Relaxed crystal structures

MnFeNi2 (Fm-3m), relaxed in r2SCAN:
{"group": "Fm-3m", "cell": {"a": 5.765}, "sites": [["Mn", "4a", 0, 0, 0], ["Fe", "4b", 0.5, 0.5, 0.5], ["Ni", "8c", 0.25, 0.25, 0.25]]}

FeNi (Pm-3m), relaxed in r2SCAN:
{"group": "Pm-3m", "cell": {"a": 2.841}, "sites": [["Fe", "1a", 0, 0, 0], ["Ni", "1b", 0.5, 0.5, 0.5]]}

MnFeNi2 (P4/mmm), relaxed in r2SCAN:
{"group": "P4/mmm", "cell": {"a": 3.784, "c": 3.311}, "sites": [["Mn", "1a", 0, 0, 0], ["Fe", "1c", 0.5, 0.5, 0], ["Ni", "2e", 0, 0.5, 0.5]]}

FeNi (P4/mmm), relaxed in PBE:
{"group": "P4/mmm", "cell": {"a": 2.516, "c": 3.577}, "sites": [["Fe", "1a", 0, 0, 0], ["Ni", "1d", 0.5, 0.5, 0.5]]}
